Relaxed structures from a DFT study of Ru(C6H6) adsorbed on Ru(10-11)

They can include metastable forms and reference structures, such as a clean host or a free molecule. Learned potentials proposed many of the starting structures, and made any amorphous part.

A slab (C6H6Ru57), relaxed in rev-vdW-DF2 with the first 28 atoms held:
69
Lattice="9.7555 0 0 -4.8777 9.4871 0 0 0 25" pbc="T T F"
Ru 3.493 0 6
Ru 8.371 1.355 6
Ru 3.493 2.711 6
Ru -1.385 4.066 6
Ru 3.493 5.421 6
Ru -1.385 6.777 6
Ru 3.493 8.132 6
Ru 0.866 0 6.343
Ru 5.743 1.355 6.343
Ru 0.866 2.711 6.343
Ru 5.744 4.066 6.343
Ru 0.866 5.421 6.343
Ru 5.744 6.777 6.343
Ru 0.866 8.132 6.343
Ru 7.241 0 8.058
Ru 2.363 1.355 8.058
Ru 7.241 2.711 8.058
Ru 2.363 4.066 8.058
Ru -2.515 5.421 8.058
Ru 2.363 6.777 8.058
Ru -2.515 8.132 8.058
Ru 4.614 0 8.401
Ru -0.264 1.355 8.401
Ru 4.614 2.711 8.401
Ru -0.264 4.066 8.401
Ru 4.614 5.421 8.401
Ru -0.264 6.777 8.401
Ru 4.614 8.132 8.401
Ru 1.225 0.004 10.146
Ru 6.111 1.37 10.123
Ru 1.237 5.421 10.123
Ru 6.104 6.788 10.148
Ru 1.216 2.716 10.151
Ru 6.096 4.078 10.151
Ru 1.228 8.138 10.166
Ru 8.352 0.01 10.48
Ru 3.478 1.347 10.495
Ru 8.352 2.726 10.483
Ru 3.474 4.063 10.485
Ru -1.397 5.438 10.494
Ru 3.474 6.778 10.481
Ru -1.4 8.136 10.507
Ru 0.116 1.365 12.145
Ru 5.004 2.719 12.143
Ru 0.129 4.072 12.145
Ru 4.998 5.422 12.144
Ru 5.023 8.136 12.138
Ru 0.134 6.795 12.195
Ru 0.132 9.479 12.197
Ru 7.2 1.357 12.42
Ru 2.331 2.725 12.424
Ru 7.212 4.061 12.426
Ru 2.326 5.434 12.418
Ru 2.386 8.14 12.438
Ru 2.345 0.078 12.47
Ru -2.528 6.711 12.474
Ru -1.136 8.138 14.069
H 1.479 7.888 15.595
H 5.34 0.692 15.696
H 0.016 5.852 15.726
C 0.402 8 15.728
C -0.426 6.845 15.808
C -0.173 9.298 15.792
H 2.851 0.95 15.856
H -2.472 6.107 15.922
C -1.831 6.99 15.913
C -2.412 8.288 15.918
H -3.496 8.4 15.93
C -1.579 9.444 15.876

A slab (C6H6Ru57), relaxed in rev-vdW-DF2 with the first 28 atoms held:
69
Lattice="9.7555 0 0 -4.8777 9.4871 0 0 0 25" pbc="T T F"
Ru 3.493 0 6
Ru 8.371 1.355 6
Ru 3.493 2.711 6
Ru -1.385 4.066 6
Ru 3.493 5.421 6
Ru -1.385 6.777 6
Ru 3.493 8.132 6
Ru 0.866 0 6.343
Ru 5.743 1.355 6.343
Ru 0.866 2.711 6.343
Ru 5.744 4.066 6.343
Ru 0.866 5.421 6.343
Ru 5.744 6.777 6.343
Ru 0.866 8.132 6.343
Ru 7.241 0 8.058
Ru 2.363 1.355 8.058
Ru 7.241 2.711 8.058
Ru 2.363 4.066 8.058
Ru -2.515 5.421 8.058
Ru 2.363 6.777 8.058
Ru -2.515 8.132 8.058
Ru 4.614 0 8.401
Ru -0.264 1.355 8.401
Ru 4.614 2.711 8.401
Ru -0.264 4.066 8.401
Ru 4.614 5.421 8.401
Ru -0.264 6.777 8.401
Ru 4.614 8.132 8.401
Ru 6.093 1.372 10.14
Ru 1.237 2.708 10.12
Ru 1.232 5.435 10.129
Ru 1.24 8.149 10.104
Ru 6.103 4.088 10.171
Ru 6.112 6.777 10.161
Ru -3.669 9.476 10.152
Ru 8.336 0.001 10.497
Ru 3.472 1.366 10.482
Ru 8.344 2.709 10.476
Ru 3.453 4.086 10.501
Ru -1.382 5.425 10.499
Ru 3.46 6.782 10.5
Ru -1.394 8.151 10.463
Ru 5.013 0.029 12.117
Ru 0.129 1.34 12.124
Ru 5.016 2.735 12.146
Ru 0.103 6.922 12.149
Ru 5.027 8.129 12.139
Ru 0.103 3.921 12.167
Ru 5.014 5.415 12.153
Ru 7.204 1.403 12.418
Ru 2.353 2.649 12.419
Ru -2.53 9.477 12.419
Ru 7.251 4.059 12.515
Ru -2.504 6.809 12.505
Ru 2.346 5.347 12.571
Ru 2.37 8.18 12.562
Ru -0.554 5.459 13.851
C 3.341 6.025 14.439
H 4.372 5.65 14.542
C 3.155 7.475 14.492
C 1.83 7.984 14.736
C 2.277 5.147 14.835
H 4.02 8.086 14.771
H 1.717 9.026 15.047
H 2.526 4.12 15.113
C 0.78 7.084 15.183
C 1.028 5.697 15.351
H -0.085 7.541 15.672
H 0.502 5.141 16.14

A slab (C6H6Ru57), relaxed in rev-vdW-DF2 with the first 28 atoms held:
69
Lattice="9.7555 0 0 -4.8777 9.4871 0 0 0 25" pbc="T T F"
Ru 3.493 0 6
Ru 8.371 1.355 6
Ru 3.493 2.711 6
Ru -1.385 4.066 6
Ru 3.493 5.421 6
Ru -1.385 6.777 6
Ru 3.493 8.132 6
Ru 0.866 0 6.343
Ru 5.743 1.355 6.343
Ru 0.866 2.711 6.343
Ru 5.744 4.066 6.343
Ru 0.866 5.421 6.343
Ru 5.744 6.777 6.343
Ru 0.866 8.132 6.343
Ru 7.241 0 8.058
Ru 2.363 1.355 8.058
Ru 7.241 2.711 8.058
Ru 2.363 4.066 8.058
Ru -2.515 5.421 8.058
Ru 2.363 6.777 8.058
Ru -2.515 8.132 8.058
Ru 4.614 0 8.401
Ru -0.264 1.355 8.401
Ru 4.614 2.711 8.401
Ru -0.264 4.066 8.401
Ru 4.614 5.421 8.401
Ru -0.264 6.777 8.401
Ru 4.614 8.132 8.401
Ru 1.237 0.002 10.116
Ru 1.23 5.431 10.121
Ru 6.09 6.78 10.141
Ru 6.107 1.359 10.17
Ru 1.229 2.71 10.157
Ru 6.1 4.078 10.151
Ru 1.214 8.139 10.152
Ru 8.357 0.01 10.476
Ru 3.497 1.361 10.495
Ru 8.34 2.721 10.494
Ru 3.497 4.057 10.491
Ru -1.402 5.423 10.487
Ru 3.464 6.793 10.481
Ru -1.398 8.133 10.492
Ru 4.984 5.462 12.133
Ru 0.126 6.766 12.145
Ru 5.021 8.147 12.135
Ru 0.126 1.347 12.165
Ru 5.048 2.731 12.188
Ru 0.142 4.077 12.187
Ru 0.106 9.461 12.173
Ru 2.314 0.017 12.41
Ru 2.344 2.713 12.43
Ru 2.325 5.407 12.421
Ru -2.55 6.794 12.413
Ru 2.368 8.059 12.415
Ru 7.291 1.203 12.539
Ru 7.241 4.194 12.498
Ru -1.137 2.825 13.971
H 4.877 0.347 14.24
C 5.752 1.058 14.255
C 5.465 2.486 14.342
C 7.01 0.533 14.71
H 4.444 2.766 14.659
H 2.241 8.928 14.792
C 6.545 3.311 14.952
H 6.289 4.355 15.155
C 7.907 1.355 15.496
C 7.547 2.711 15.792
H 8.7 0.862 16.062
H 7.997 3.261 16.622

A slab (C6H6Ru57), relaxed in rev-vdW-DF2 with the first 28 atoms held:
69
Lattice="9.7555 0 0 -4.8777 9.4871 0 0 0 25" pbc="T T F"
Ru 3.493 0 6
Ru 8.371 1.355 6
Ru 3.493 2.711 6
Ru -1.385 4.066 6
Ru 3.493 5.421 6
Ru -1.385 6.777 6
Ru 3.493 8.132 6
Ru 0.866 0 6.343
Ru 5.743 1.355 6.343
Ru 0.866 2.711 6.343
Ru 5.744 4.066 6.343
Ru 0.866 5.421 6.343
Ru 5.744 6.777 6.343
Ru 0.866 8.132 6.343
Ru 7.241 0 8.058
Ru 2.363 1.355 8.058
Ru 7.241 2.711 8.058
Ru 2.363 4.066 8.058
Ru -2.515 5.421 8.058
Ru 2.363 6.777 8.058
Ru -2.515 8.132 8.058
Ru 4.614 0 8.401
Ru -0.264 1.355 8.401
Ru 4.614 2.711 8.401
Ru -0.264 4.066 8.401
Ru 4.614 5.421 8.401
Ru -0.264 6.777 8.401
Ru 4.614 8.132 8.401
Ru 1.236 2.714 10.141
Ru 1.235 5.431 10.112
Ru -3.641 9.485 10.115
Ru 6.121 1.355 10.181
Ru 6.118 4.076 10.184
Ru 6.077 6.768 10.153
Ru 1.203 8.151 10.152
Ru 3.483 1.368 10.494
Ru 8.339 2.714 10.486
Ru 3.482 4.06 10.496
Ru -1.398 5.438 10.46
Ru 3.467 6.778 10.488
Ru -1.411 8.14 10.487
Ru 3.479 9.477 10.46
Ru 0.11 6.769 12.129
Ru 4.989 8.144 12.129
Ru 0.111 1.264 12.152
Ru 4.965 2.712 12.19
Ru 0.111 4.167 12.154
Ru 4.995 5.446 12.171
Ru 0.12 9.47 12.169
Ru 2.318 5.452 12.414
Ru -2.548 6.812 12.409
Ru 2.332 8.101 12.41
Ru -2.557 9.464 12.416
Ru 2.275 2.715 12.477
Ru 7.327 1.27 12.578
Ru 7.324 4.161 12.583
Ru -0.6 2.714 13.924
C 5.238 1.476 14.289
C 4.499 2.713 14.262
C 5.236 3.951 14.294
H 4.657 0.548 14.445
H 4.653 4.878 14.447
H 3.42 2.713 14.526
C 6.645 1.455 14.644
C 6.64 3.974 14.654
C 7.332 2.715 14.974
H 6.997 0.549 15.149
H 6.99 4.879 15.161
H 7.95 2.714 15.91

A slab (C6H6Ru57), relaxed in rev-vdW-DF2 with the first 28 atoms held:
69
Lattice="9.7555 0 0 -4.8777 9.4871 0 0 0 25" pbc="T T F"
Ru 3.493 0 6
Ru 8.371 1.355 6
Ru 3.493 2.711 6
Ru -1.385 4.066 6
Ru 3.493 5.421 6
Ru -1.385 6.777 6
Ru 3.493 8.132 6
Ru 0.866 0 6.343
Ru 5.743 1.355 6.343
Ru 0.866 2.711 6.343
Ru 5.744 4.066 6.343
Ru 0.866 5.421 6.343
Ru 5.744 6.777 6.343
Ru 0.866 8.132 6.343
Ru 7.241 0 8.058
Ru 2.363 1.355 8.058
Ru 7.241 2.711 8.058
Ru 2.363 4.066 8.058
Ru -2.515 5.421 8.058
Ru 2.363 6.777 8.058
Ru -2.515 8.132 8.058
Ru 4.614 0 8.401
Ru -0.264 1.355 8.401
Ru 4.614 2.711 8.401
Ru -0.264 4.066 8.401
Ru 4.614 5.421 8.401
Ru -0.264 6.777 8.401
Ru 4.614 8.132 8.401
Ru 1.22 2.716 10.144
Ru 6.112 4.08 10.12
Ru 6.103 6.793 10.144
Ru 1.24 0.014 10.154
Ru 6.105 1.357 10.164
Ru 1.213 5.425 10.151
Ru 1.235 8.141 10.155
Ru 8.348 0.007 10.475
Ru 3.497 1.355 10.513
Ru 8.34 2.719 10.484
Ru 3.477 4.066 10.476
Ru -1.403 5.436 10.479
Ru 3.48 6.767 10.467
Ru -1.382 8.151 10.501
Ru 0.135 1.36 12.137
Ru 0.101 4.071 12.145
Ru 5 5.427 12.129
Ru 0.121 6.758 12.137
Ru 5.016 8.141 12.129
Ru 5.029 2.756 12.196
Ru 0.102 9.426 12.292
Ru 7.205 4.099 12.418
Ru 2.336 5.424 12.415
Ru -2.557 6.772 12.416
Ru 2.404 8.106 12.439
Ru 7.267 1.384 12.505
Ru 2.317 2.796 12.466
Ru -2.552 9.426 12.476
Ru 3.744 1.552 13.967
C 1.594 9.095 14.303
H 0.104 7.521 14.458
H 2.43 8.336 14.457
C 0.238 8.615 14.461
C 6.781 0.993 14.616
H 7.801 1.211 14.968
C 5.7 1.768 15.246
C -0.702 9.359 15.306
H 5.941 2.789 15.552
H -1.547 8.816 15.734
C 4.596 1.117 15.872
H 4.052 1.583 16.697
